Relaxed crystal structures

CoSe (P4/nmm), relaxed in r2SCAN:
{"group": "P4/nmm", "origin": 1, "cell": {"a": 3.737, "c": 5.706}, "sites": [["Co", "2a", 0, 0, 0], ["Se", "2c", 0, 0.5, 0.2533]]}

CoSe (P63/mmc), relaxed in r2SCAN:
{"group": "P6_3/mmc", "cell": {"a": 3.737, "c": 5.175}, "sites": [["Co", "2a", 0, 0, 0], ["Se", "2c", "1/3", "2/3", 0.25]]}

Co7Se8 (P-3m1), relaxed in r2SCAN:
{"group": "P-3m1", "cell": {"a": 7.252, "c": 5.299}, "sites": [["Co", "3e", 0.5, 0, 0], ["Co", "1b", 0, 0, 0.5], ["Co", "3f", 0.5, 0, 0.5], ["Se", "6i", 0.1663, 0.8337, 0.2676], ["Se", "2d", "1/3", "2/3", 0.7484]]}

Co4InSe4 (Cmmm), relaxed in r2SCAN:
{"group": "Cmmm", "cell": {"a": 5.202, "b": 14.527, "c": 5.237}, "sites": [["In", "2a", 0, 0, 0], ["Co", "8m", 0.25, 0.25, 0.268], ["Se", "4i", 0, 0.3512, 0], ["Se", "4j", 0, 0.1373, 0.5]]}

NaCo4Se4 (Cmmm), relaxed in r2SCAN:
{"group": "Cmmm", "cell": {"a": 5.206, "b": 14.025, "c": 5.205}, "sites": [["Na", "2a", 0, 0, 0], ["Co", "8m", 0.25, 0.25, 0.2683], ["Se", "4i", 0, 0.3556, 0], ["Se", "4j", 0, 0.1326, 0.5]]}

LiCo4Se4 (Pmm2), relaxed in r2SCAN:
{"group": "Pmm2", "cell": {"a": 5.202, "b": 5.242, "c": 6.355}, "sites": [["Li", "1a", 0, 0, 0.65], ["Co", "4i", 0.2533, 0.2702, 0.0208], ["Se", "1a", 0, 0, 0.2457], ["Se", "1d", 0.5, 0.5, 0.2797], ["Se", "1c", 0.5, 0, 0.7837], ["Se", "1b", 0, 0.5, 0.7599]]}

NaCo4Se4 (Pmm2), relaxed in r2SCAN:
{"group": "Pmm2", "cell": {"a": 5.217, "b": 5.252, "c": 7.328}, "sites": [["Na", "1b", 0, 0.5, 0.599], ["Co", "4i", 0.2534, 0.2293, 0.0118], ["Se", "1b", 0, 0.5, 0.2067], ["Se", "1c", 0.5, 0, 0.2373], ["Se", "1d", 0.5, 0.5, 0.8079], ["Se", "1a", 0, 0, 0.7868]]}
